Relaxed structures from a DFT study of an adlayer of atomic I on Ir(111)

They can include metastable forms and reference structures, such as a clean host or a free molecule. Learned potentials proposed many of the starting structures, and made any amorphous part.

A slab (I8Ir96), relaxed in rev-vdW-DF2 with the first 64 atoms held:
104
Lattice="10.9144 0 0 -5.4572 9.4522 0 0 0 27.5" pbc="T T F"
Ir 1.364 0.788 6
Ir 4.093 0.788 6
Ir 6.822 0.788 6
Ir 9.55 0.788 6
Ir 0 3.151 6
Ir 2.729 3.151 6
Ir 5.457 3.151 6
Ir 8.186 3.151 6
Ir -1.364 5.514 6
Ir 1.364 5.514 6
Ir 4.093 5.514 6
Ir 6.822 5.514 6
Ir -2.729 7.877 6
Ir 0 7.877 6
Ir 2.729 7.877 6
Ir 5.457 7.877 6
Ir 0 0 8.228
Ir 2.729 0 8.228
Ir 5.457 0 8.228
Ir 8.186 0 8.228
Ir -1.364 2.363 8.228
Ir 1.364 2.363 8.228
Ir 4.093 2.363 8.228
Ir 6.822 2.363 8.228
Ir -2.729 4.726 8.228
Ir 0 4.726 8.228
Ir 2.729 4.726 8.228
Ir 5.457 4.726 8.228
Ir -4.093 7.089 8.228
Ir -1.364 7.089 8.228
Ir 1.364 7.089 8.228
Ir 4.093 7.089 8.228
Ir 0 1.575 10.456
Ir 2.729 1.575 10.456
Ir 5.457 1.575 10.456
Ir 8.186 1.575 10.456
Ir -1.364 3.938 10.456
Ir 1.364 3.938 10.456
Ir 4.093 3.938 10.456
Ir 6.822 3.938 10.456
Ir -2.729 6.301 10.456
Ir 0 6.301 10.456
Ir 2.729 6.301 10.456
Ir 5.457 6.301 10.456
Ir -4.093 8.665 10.456
Ir -1.364 8.665 10.456
Ir 1.364 8.665 10.456
Ir 4.093 8.665 10.456
Ir 1.364 0.788 12.684
Ir 4.093 0.788 12.684
Ir 6.822 0.788 12.684
Ir 9.55 0.788 12.684
Ir 0 3.151 12.684
Ir 2.729 3.151 12.684
Ir 5.457 3.151 12.684
Ir 8.186 3.151 12.684
Ir -1.364 5.514 12.684
Ir 1.364 5.514 12.684
Ir 4.093 5.514 12.684
Ir 6.822 5.514 12.684
Ir -2.729 7.877 12.684
Ir 0 7.877 12.684
Ir 2.729 7.877 12.684
Ir 5.457 7.877 12.684
Ir 2.718 0.005 14.936
Ir 5.458 0 14.867
Ir 1.375 2.36 14.883
Ir 4.11 2.37 14.901
Ir 6.831 2.371 14.93
Ir 9.547 2.359 14.88
Ir 0.005 4.731 14.879
Ir 2.738 4.731 14.934
Ir 8.182 4.716 14.926
Ir -4.083 7.077 14.925
Ir -1.368 7.095 14.897
Ir 1.366 7.073 14.93
Ir -5.455 9.45 14.915
Ir 2.73 9.432 14.896
Ir 5.46 4.732 14.976
Ir 4.097 7.082 14.952
Ir 5.49 1.572 17.048
Ir -1.384 3.904 17.044
Ir 1.363 3.971 17.041
Ir 0.048 1.55 17.062
Ir 2.747 1.574 17.107
Ir 8.195 1.56 17.086
Ir 4.106 3.931 17.129
Ir -2.698 6.293 17.095
Ir -0.003 6.307 17.09
Ir 5.478 6.298 17.136
Ir 1.351 8.636 17.05
Ir -4.075 8.671 17.13
Ir -1.381 8.685 17.067
Ir 4.061 8.674 17.092
Ir 6.839 3.922 17.227
Ir 2.729 6.291 17.223
I 0.015 3.143 19.237
I 0.002 9.447 19.272
I 8.837 0.424 19.485
I 3.41 2.748 19.495
I -1.311 6.267 19.488
I 6.179 7.552 19.482
I 6.891 3.806 19.903
I 2.603 6.281 19.9

A slab (I9Ir96), relaxed in rev-vdW-DF2 with the first 64 atoms held:
105
Lattice="10.9144 0 0 -5.4572 9.4522 0 0 0 27.5" pbc="T T F"
Ir 1.364 0.788 6
Ir 4.093 0.788 6
Ir 6.822 0.788 6
Ir 9.55 0.788 6
Ir 0 3.151 6
Ir 2.729 3.151 6
Ir 5.457 3.151 6
Ir 8.186 3.151 6
Ir -1.364 5.514 6
Ir 1.364 5.514 6
Ir 4.093 5.514 6
Ir 6.822 5.514 6
Ir -2.729 7.877 6
Ir 0 7.877 6
Ir 2.729 7.877 6
Ir 5.457 7.877 6
Ir 0 0 8.228
Ir 2.729 0 8.228
Ir 5.457 0 8.228
Ir 8.186 0 8.228
Ir -1.364 2.363 8.228
Ir 1.364 2.363 8.228
Ir 4.093 2.363 8.228
Ir 6.822 2.363 8.228
Ir -2.729 4.726 8.228
Ir 0 4.726 8.228
Ir 2.729 4.726 8.228
Ir 5.457 4.726 8.228
Ir -4.093 7.089 8.228
Ir -1.364 7.089 8.228
Ir 1.364 7.089 8.228
Ir 4.093 7.089 8.228
Ir 0 1.575 10.456
Ir 2.729 1.575 10.456
Ir 5.457 1.575 10.456
Ir 8.186 1.575 10.456
Ir -1.364 3.938 10.456
Ir 1.364 3.938 10.456
Ir 4.093 3.938 10.456
Ir 6.822 3.938 10.456
Ir -2.729 6.301 10.456
Ir 0 6.301 10.456
Ir 2.729 6.301 10.456
Ir 5.457 6.301 10.456
Ir -4.093 8.665 10.456
Ir -1.364 8.665 10.456
Ir 1.364 8.665 10.456
Ir 4.093 8.665 10.456
Ir 1.364 0.788 12.684
Ir 4.093 0.788 12.684
Ir 6.822 0.788 12.684
Ir 9.55 0.788 12.684
Ir 0 3.151 12.684
Ir 2.729 3.151 12.684
Ir 5.457 3.151 12.684
Ir 8.186 3.151 12.684
Ir -1.364 5.514 12.684
Ir 1.364 5.514 12.684
Ir 4.093 5.514 12.684
Ir 6.822 5.514 12.684
Ir -2.729 7.877 12.684
Ir 0 7.877 12.684
Ir 2.729 7.877 12.684
Ir 5.457 7.877 12.684
Ir 8.2 0.001 14.892
Ir 4.098 2.346 14.893
Ir 1.372 2.354 14.898
Ir 6.824 2.367 14.866
Ir 9.552 2.356 14.886
Ir -2.72 4.736 14.938
Ir -0.007 4.727 14.878
Ir 2.741 4.721 14.872
Ir 5.459 4.731 14.93
Ir -1.379 7.094 14.948
Ir 1.364 7.099 14.879
Ir 4.11 7.083 14.922
Ir -5.438 9.438 14.948
Ir 0.004 9.44 14.931
Ir -4.083 7.09 15.004
Ir -2.725 9.429 14.973
Ir 8.181 1.585 17.037
Ir 1.368 3.939 17.027
Ir -0.007 6.314 17.045
Ir 2.745 6.288 17.039
Ir 0.007 1.572 17.074
Ir 2.737 1.568 17.086
Ir 5.479 1.567 17.054
Ir -1.343 3.908 17.091
Ir 4.088 3.909 17.091
Ir 6.825 3.949 17.055
Ir 1.408 8.674 17.092
Ir 4.107 8.661 17.083
Ir -2.696 6.269 17.224
Ir 5.44 6.275 17.189
Ir -1.324 8.662 17.191
Ir -4.096 8.68 17.269
I 6.726 2.537 19.306
I 1.298 5.667 19.265
I -0.595 2.61 19.467
I 3.178 2.619 19.491
I 2.945 8.804 19.476
I -2.437 5.821 19.837
I 5.015 5.844 19.798
I -0.743 8.822 19.792
I -4.263 8.957 19.916

A slab (I9Ir96), relaxed in rev-vdW-DF2 with the first 64 atoms held:
105
Lattice="10.9144 0 0 -5.4572 9.4522 0 0 0 27.5" pbc="T T F"
Ir 1.364 0.788 6
Ir 4.093 0.788 6
Ir 6.822 0.788 6
Ir 9.55 0.788 6
Ir 0 3.151 6
Ir 2.729 3.151 6
Ir 5.457 3.151 6
Ir 8.186 3.151 6
Ir -1.364 5.514 6
Ir 1.364 5.514 6
Ir 4.093 5.514 6
Ir 6.822 5.514 6
Ir -2.729 7.877 6
Ir 0 7.877 6
Ir 2.729 7.877 6
Ir 5.457 7.877 6
Ir 0 0 8.228
Ir 2.729 0 8.228
Ir 5.457 0 8.228
Ir 8.186 0 8.228
Ir -1.364 2.363 8.228
Ir 1.364 2.363 8.228
Ir 4.093 2.363 8.228
Ir 6.822 2.363 8.228
Ir -2.729 4.726 8.228
Ir 0 4.726 8.228
Ir 2.729 4.726 8.228
Ir 5.457 4.726 8.228
Ir -4.093 7.089 8.228
Ir -1.364 7.089 8.228
Ir 1.364 7.089 8.228
Ir 4.093 7.089 8.228
Ir 0 1.575 10.456
Ir 2.729 1.575 10.456
Ir 5.457 1.575 10.456
Ir 8.186 1.575 10.456
Ir -1.364 3.938 10.456
Ir 1.364 3.938 10.456
Ir 4.093 3.938 10.456
Ir 6.822 3.938 10.456
Ir -2.729 6.301 10.456
Ir 0 6.301 10.456
Ir 2.729 6.301 10.456
Ir 5.457 6.301 10.456
Ir -4.093 8.665 10.456
Ir -1.364 8.665 10.456
Ir 1.364 8.665 10.456
Ir 4.093 8.665 10.456
Ir 1.364 0.788 12.684
Ir 4.093 0.788 12.684
Ir 6.822 0.788 12.684
Ir 9.55 0.788 12.684
Ir 0 3.151 12.684
Ir 2.729 3.151 12.684
Ir 5.457 3.151 12.684
Ir 8.186 3.151 12.684
Ir -1.364 5.514 12.684
Ir 1.364 5.514 12.684
Ir 4.093 5.514 12.684
Ir 6.822 5.514 12.684
Ir -2.729 7.877 12.684
Ir 0 7.877 12.684
Ir 2.729 7.877 12.684
Ir 5.457 7.877 12.684
Ir 0.012 0.008 14.923
Ir 8.188 0.008 14.874
Ir 6.807 2.367 14.898
Ir 9.546 2.352 14.922
Ir -2.726 4.723 14.863
Ir 0.007 4.704 14.896
Ir 2.739 4.713 14.922
Ir 5.455 4.733 14.922
Ir -4.075 7.098 14.898
Ir -1.348 7.088 14.924
Ir 1.362 7.08 14.876
Ir 4.107 7.084 14.873
Ir -0.008 9.45 14.923
Ir 2.744 0.009 14.976
Ir 1.373 2.344 14.973
Ir 4.082 2.36 14.973
Ir -1.369 3.917 17.042
Ir -2.7 6.297 17.042
Ir 2.768 6.286 17.041
Ir 1.354 8.64 17.035
Ir 4.097 8.687 17.032
Ir 5.459 1.569 17.098
Ir 8.158 1.579 17.098
Ir 1.376 3.925 17.098
Ir 6.818 3.952 17.051
Ir 0.025 6.257 17.094
Ir 5.495 6.321 17.099
Ir -4.083 8.667 17.105
Ir -0.029 1.566 17.181
Ir 4.113 3.965 17.171
Ir -1.328 8.627 17.185
Ir 2.739 1.567 17.279
I 2.749 7.886 19.232
I -2.705 4.739 19.267
I 6.656 1.573 19.489
I 0.79 4.972 19.489
I 6.253 7.666 19.51
I -0.609 1.588 19.804
I 4.418 4.476 19.79
I -1.022 8.134 19.808
I 2.73 1.562 19.906
